Relaxed structures: Fd-3m LaNi2(100) on Fm-3m PaN(100)

1 cell of LaNi2(100) on 2 of PaN(100), with [01-1] along [001]; the film is strained by −4.1% and −4.1% in the plane and +5.5% along its normal. The learned potential PET-MAD placed the film on the substrate, for up to three pairs of terminations. DFT then relaxed up to 6 Å on each side of the interface, with the rest of the substrate held and the rest of the film rigid, and the same atoms of each slab alone.

The interface (7 La, 10 N, 14 Ni and 10 Pa atoms), relaxed in r2SCAN+rVV10:
41
Lattice="3.4898 3.4898 0 -3.4898 3.4898 0 0 0 38.4" pbc="T T F"
N 1.714 1.745 6.97
Pa -0.008 3.482 7.047
Pa 3.482 3.482 7.047
N 1.714 5.235 6.97
N -0.011 3.489 9.338
N 3.479 3.489 9.338
Pa -1.746 5.227 9.429
Pa 1.743 5.227 9.429
Pa 0 0 11.88
N -1.745 1.745 11.88
N 1.745 1.745 11.88
Pa 0 3.49 11.88
N 0.003 0.004 14.31
Pa -1.745 1.746 14.343
Pa 1.743 1.744 14.345
N -0.008 3.482 14.397
N 1.709 1.712 16.748
N -1.724 1.769 16.815
Pa 3.473 3.475 16.759
Pa 0.028 3.52 16.856
Ni 1.386 1.392 18.702
Ni 3.002 3.009 19.187
La -1.463 2.035 19.513
Ni 1.158 2.975 20.77
Ni -0.523 4.659 20.775
La 0.427 0.44 21.628
Ni 1.252 4.753 22.623
Ni -0.504 2.998 22.666
La 2.156 2.17 23.571
Ni -0.479 1.273 24.533
Ni -2.224 3.018 24.533
La 0.394 3.89 25.493
Ni -2.204 4.737 26.445
Ni -0.454 6.487 26.444
La -1.281 2.073 27.375
Ni 1.29 2.994 28.34
Ni -0.494 4.777 28.362
La -3.015 3.807 29.37
Ni -0.477 3.038 30.161
Ni 1.24 4.754 30.161
La 1.64 2.643 31.484

The strained slab of Fd-3m LaNi2(100) alone (7 La and 14 Ni atoms), relaxed in r2SCAN+rVV10:
21
Lattice="3.4898 3.4898 0 -3.4898 3.4898 0 0 0 25.6" pbc="T T F"
La -1.309 2.207 6.524
Ni 1.317 1.34 6.669
Ni 3.026 3.047 6.668
Ni 1.256 3.115 8.311
Ni -0.404 4.774 8.315
La 0.426 0.452 9.102
Ni -0.454 3.067 10.159
Ni 1.306 4.827 10.16
La 2.165 2.206 11.082
Ni -0.447 1.332 12.045
Ni -2.191 3.077 12.045
La 0.426 3.95 13.005
Ni -2.172 4.796 13.957
Ni -0.422 6.547 13.956
La -1.249 2.133 14.887
Ni 1.322 3.054 15.852
Ni -0.462 4.837 15.874
La -2.983 3.867 16.882
Ni -0.444 3.097 17.673
Ni 1.272 4.814 17.673
La 1.672 2.702 18.996

The interface (7 La, 10 N, 14 Ni and 10 Pa atoms), relaxed in r2SCAN+rVV10:
41
Lattice="3.4898 3.4898 0 -3.4898 3.4898 0 0 0 38.4" pbc="T T F"
N 1.714 1.745 6.637
N 1.714 5.235 6.637
Pa -0.008 3.482 6.714
Pa 3.482 3.482 6.714
N -0.011 3.489 9.004
N 3.479 3.489 9.004
Pa -1.746 5.227 9.096
Pa 1.743 5.227 9.096
Pa 0 0 11.547
N -1.745 1.745 11.547
N 1.745 1.745 11.547
Pa 0 3.49 11.547
Pa 1.741 1.741 14.015
N 0 3.491 14.027
N 3.481 3.481 14.046
Pa 1.739 5.228 14.007
N -1.735 1.757 16.374
N 1.725 1.727 16.475
Pa -0.02 3.471 16.465
Pa 3.487 3.488 16.503
Ni 1.505 4.995 18.265
La 1.791 1.794 18.99
Ni -0.631 1.056 20.207
Ni -2.435 2.86 20.206
La 0.28 3.773 21.034
Ni 1.133 1.134 22.07
Ni 2.857 2.857 22.066
La -1.455 2.034 22.999
Ni 1.149 2.898 23.941
Ni -0.594 4.641 23.941
La -3.21 3.767 24.921
Ni -0.582 2.908 25.846
Ni 1.138 4.628 25.846
La 2.019 2.029 26.895
Ni -0.63 1.183 27.661
Ni -2.298 2.855 27.675
Ni 1.102 1.121 29.382
Ni 2.924 2.942 29.382
La 0.244 3.785 29.419
Ni 1.845 2.208 31.355
La -3.103 3.654 31.86

The strained slab of Fd-3m LaNi2(100) alone (7 La and 14 Ni atoms), relaxed in r2SCAN+rVV10:
21
Lattice="3.4898 3.4898 0 -3.4898 3.4898 0 0 0 28" pbc="T T F"
La -3.067 3.896 6.924
Ni -1.653 1.818 7.524
La 0.276 3.744 9.43
Ni -0.536 1.111 9.482
Ni -2.365 2.939 9.481
Ni -2.281 4.685 11.204
Ni -0.611 6.355 11.21
La -1.45 2.031 12.017
Ni 1.153 2.914 13.045
Ni -0.569 4.636 13.045
La -3.199 3.772 14.007
Ni -0.572 2.913 14.932
Ni 1.148 4.634 14.932
La 2.03 2.034 15.98
Ni -0.62 1.189 16.747
Ni -2.288 2.86 16.761
Ni 1.113 1.126 18.468
Ni 2.935 2.947 18.468
La 0.255 3.791 18.505
Ni 1.855 2.214 20.441
La -3.092 3.66 20.946

The interface (7 La, 10 N, 14 Ni and 10 Pa atoms), relaxed in r2SCAN+rVV10:
41
Lattice="3.4898 3.4898 0 -3.4898 3.4898 0 0 0 38.4" pbc="T T F"
N 1.714 1.745 7.04
N 1.714 5.235 7.04
Pa -0.008 3.482 7.117
Pa 3.482 3.482 7.117
N -0.011 3.489 9.407
N 3.479 3.489 9.407
Pa -1.746 5.227 9.499
Pa 1.743 5.227 9.499
Pa 0 0 11.95
N -1.745 1.745 11.95
N 1.745 1.745 11.95
Pa 0 3.49 11.95
N -0.007 0.009 14.442
Pa -1.746 1.748 14.429
Pa 1.742 1.749 14.406
N 0.006 3.485 14.435
N 1.735 1.755 16.775
N -1.76 1.762 16.879
Pa -3.473 3.473 16.895
Pa -0.029 3.52 16.872
La -1.425 1.43 19.341
Ni -1.985 3.714 20.421
Ni -0.222 5.477 20.42
La 0.788 2.707 21.298
Ni -0.196 0.198 22.29
Ni -1.923 1.925 22.339
La -0.975 4.465 23.235
Ni -0.149 1.901 24.194
Ni 1.588 3.639 24.194
La 0.688 6.29 25.144
Ni 1.561 1.928 26.104
Ni -0.184 3.673 26.104
La 2.432 4.542 27.07
Ni -1.917 3.682 27.993
Ni -0.198 5.404 27.998
La 0.688 2.802 29.034
Ni -0.139 0.143 29.821
Ni 1.523 5.454 29.821
Ni -0.193 1.915 31.48
Ni 1.583 3.676 31.478
La -1.051 4.552 31.547

The strained slab of Fd-3m LaNi2(100) alone (7 La and 14 Ni atoms), relaxed in r2SCAN+rVV10:
21
Lattice="3.4898 3.4898 0 -3.4898 3.4898 0 0 0 25.6" pbc="T T F"
La -1.744 1.747 6.567
Ni -2.091 3.816 7.913
Ni -0.319 5.589 7.917
La 0.624 2.87 8.739
Ni -0.331 0.343 9.725
Ni -2.027 2.04 9.739
La -1.116 4.622 10.707
Ni -0.28 2.047 11.638
Ni 1.459 3.786 11.637
La -2.921 2.942 12.584
Ni 1.442 2.07 13.544
Ni -0.303 3.815 13.544
La -1.176 1.194 14.51
Ni -2.036 3.824 15.433
Ni -0.317 5.546 15.438
La 0.569 2.943 16.474
Ni -0.257 0.285 17.261
Ni -2.085 2.106 17.261
Ni -0.312 2.057 18.92
Ni 1.464 3.818 18.918
La -1.17 4.694 18.987
